Relaxed crystal structures

Lu3Co2In4 (P-6), relaxed in r2SCAN:
{"group": "P-6", "cell": {"a": 7.817, "c": 3.51}, "sites": [["Lu", "3k", 0.6218, 0.0421, 0.5], ["In", "3j", 0.2572, -0.0017, 0], ["In", "1c", "1/3", "2/3", 0], ["Co", "1e", "2/3", "1/3", 0], ["Co", "1b", 0, 0, 0.5]]}

Hf3Co2In4 (P-6), relaxed in r2SCAN:
{"group": "P-6", "cell": {"a": 7.429, "c": 3.518}, "sites": [["Hf", "3k", 0.6284, 0.0477, 0.5], ["In", "3j", 0.2527, -0.0048, 0], ["In", "1c", "1/3", "2/3", 0], ["Co", "1e", "2/3", "1/3", 0], ["Co", "1b", 0, 0, 0.5]]}

Hf5CoIn3 (P63/mcm), relaxed in r2SCAN:
{"group": "P6_3/mcm", "cell": {"a": 8.626, "c": 5.771}, "sites": [["Hf", "4d", "1/3", "2/3", 0], ["Hf", "6g", 0.2426, 0, 0.25], ["In", "6g", 0.6013, 0, 0.25], ["Co", "2b", 0, 0, 0]]}

Hf5CoIn3 (I4mm), relaxed in r2SCAN:
{"group": "I4mm", "cell": {"a": 3.096, "c": 38.216}, "sites": [["Co", "2a", 0, 0, 0], ["Hf", "2a", 0, 0, 0.5425], ["In", "2a", 0, 0, 0.1021], ["Hf", "2a", 0, 0, 0.6597], ["In", "2a", 0, 0, 0.2178], ["Hf", "2a", 0, 0, 0.7791], ["Hf", "2a", 0, 0, 0.3358], ["In", "2a", 0, 0, 0.8972], ["Hf", "2a", 0, 0, 0.4571]]}
